Relaxed structures from a DFT study of N on B's site in BN (P63/mmc); at the measured lattice

They can include metastable forms, forms that only their symmetry keeps from distorting, and reference structures, such as a clean host or a free molecule. Many lattices were held, and may come from another functional. Learned potentials proposed many of the starting structures, and made any amorphous part.

A supercell with the defect (83 B and 85 N atoms), relaxed in r2SCAN:
168
Lattice="-8.764 6.5056 -6.661 -8.764 6.5056 6.661 8.764 6.5056 -6.661" pbc="T T T"
N -0.046 11.59 -11.687
N -1.26 13.693 -11.688
N -1.259 12.291 -11.224
B -6.273 9.38 -8.329
B -3.768 9.381 -8.317
B -1.265 9.381 -8.304
B 1.238 9.381 -8.317
B 3.742 9.38 -8.33
N -5.021 10.103 -8.322
N -2.516 10.104 -8.297
N -0.013 10.104 -8.297
N 2.49 10.103 -8.323
B -5.019 11.549 -8.317
B -2.513 11.551 -8.266
B -0.016 11.551 -8.266
N -6.272 12.272 -8.329
N -3.768 12.272 -8.298
B -6.273 13.717 -8.327
B -3.768 13.717 -8.306
B -1.265 13.713 -8.268
N -5.021 14.44 -8.322
N -2.516 14.439 -8.3
B -5.021 15.885 -8.328
N -6.273 16.609 -8.33
N -1.265 12.272 -8.205
N -6.293 5.067 -5.032
N -3.774 5.066 -5.008
N -1.26 5.066 -5.001
N 1.255 5.066 -5.007
N 3.773 5.066 -5.03
N 6.29 5.085 -5.024
B -7.547 5.796 -5.004
B -5.031 5.788 -5.012
B -2.517 5.788 -5.002
B -0.003 5.788 -5.001
B 2.512 5.788 -5.01
B 5.027 5.796 -5.002
N -7.522 7.231 -4.956
N -5.021 7.232 -4.993
N -2.514 7.233 -4.997
N -0.005 7.233 -4.997
N 2.501 7.232 -4.992
N 5.002 7.231 -4.955
B -8.777 7.927 -5.004
B 6.257 7.927 -5.003
B -6.271 7.955 -4.978
B -3.767 7.956 -4.993
B -1.26 7.956 -4.994
B 1.248 7.956 -4.992
B 3.751 7.955 -4.977
N -8.782 9.379 -5.033
N -6.272 9.399 -4.992
N -3.767 9.402 -4.988
N -1.26 9.402 -4.987
N 1.247 9.402 -4.987
N 3.752 9.399 -4.992
B -10.024 10.113 -5.029
B -7.528 10.112 -5.012
B -5.02 10.125 -4.991
B -2.513 10.126 -4.985
B -0.006 10.126 -4.986
B 2.5 10.125 -4.991
N -10.024 11.561 -5.014
N -7.526 11.561 -5.009
N -5.022 11.572 -4.995
N -2.514 11.572 -4.983
N -0.006 11.572 -4.984
B -8.774 12.288 -5.008
B -6.276 12.293 -5.003
B -3.767 12.295 -4.99
B -1.26 12.295 -4.985
N -8.774 13.737 -4.999
N -6.278 13.743 -5.007
N -3.769 13.741 -4.995
N -1.26 13.741 -4.987
B -10.024 14.46 -4.981
B -7.53 14.47 -5.013
B -5.023 14.464 -5.006
B -2.514 14.464 -4.993
N -10.023 15.906 -4.954
N -7.536 15.923 -5.032
N -5.025 15.91 -5.014
B -8.794 16.645 -5.002
B -6.279 16.634 -5.028
B -2.517 2.874 -1.67
B -0.013 2.874 -1.67
N -3.769 3.597 -1.671
N -1.265 3.598 -1.672
N 1.239 3.598 -1.671
B -6.274 5.043 -1.657
B -3.769 5.043 -1.672
B -1.265 5.043 -1.674
B 1.24 5.043 -1.672
N -5.021 5.766 -1.668
N -2.517 5.766 -1.673
N -0.013 5.766 -1.673
B -5.021 7.211 -1.666
B -2.517 7.212 -1.671
B -0.013 7.212 -1.671
N -6.273 7.935 -1.661
N -3.769 7.935 -1.669
N -1.265 7.935 -1.669
N 1.239 7.935 -1.669
B -11.28 9.379 -1.659
B -8.777 9.379 -1.659
B -6.273 9.38 -1.667
B -3.768 9.381 -1.667
B -1.265 9.381 -1.667
B 1.238 9.38 -1.668
N -12.533 10.103 -1.67
N -10.029 10.103 -1.665
N -7.525 10.103 -1.669
N -5.021 10.103 -1.669
N -2.517 10.103 -1.665
N -0.013 10.103 -1.665
B -15.038 11.549 -1.67
B -12.533 11.548 -1.673
B -10.029 11.548 -1.67
B -7.525 11.549 -1.672
B -5.02 11.549 -1.669
B -2.515 11.55 -1.663
B -0.014 11.55 -1.663
N -13.785 12.272 -1.673
N -11.281 12.271 -1.672
N -8.777 12.272 -1.672
N -6.273 12.272 -1.672
N -3.769 12.272 -1.667
N -1.265 12.272 -1.671
B -13.785 13.717 -1.671
B -11.281 13.717 -1.667
B -8.777 13.718 -1.667
B -6.273 13.718 -1.67
B -3.769 13.717 -1.669
B -1.265 13.716 -1.663
N -15.037 14.44 -1.67
N -12.532 14.441 -1.667
N -10.029 14.44 -1.66
N -7.525 14.441 -1.667
N -5.021 14.44 -1.669
N -2.517 14.44 -1.667
N -7.526 5.766 -1.638
B -7.525 7.211 -1.645
N -8.777 7.934 -1.639
N -2.502 2.873 1.628
B -3.756 3.606 1.649
B -3.754 7.965 1.648
N -6.259 9.405 1.648
N -3.748 9.418 1.631
B -5.005 10.129 1.634
N -6.262 5.066 1.666
N -3.758 5.056 1.652
B -7.516 5.789 1.671
B -5.008 5.787 1.659
B -2.509 5.783 1.653
N -7.515 7.236 1.666
N -5.006 7.237 1.654
N -2.509 7.231 1.662
B -8.77 7.958 1.668
B -6.261 7.958 1.656
N -11.279 9.404 1.662
N -8.769 9.404 1.662
B -12.534 10.126 1.653
B -10.024 10.126 1.662
B -7.513 10.126 1.654
B -2.489 10.14 1.66
N -7.525 5.766 4.993
B -7.525 7.211 4.991
N -8.776 7.935 4.994
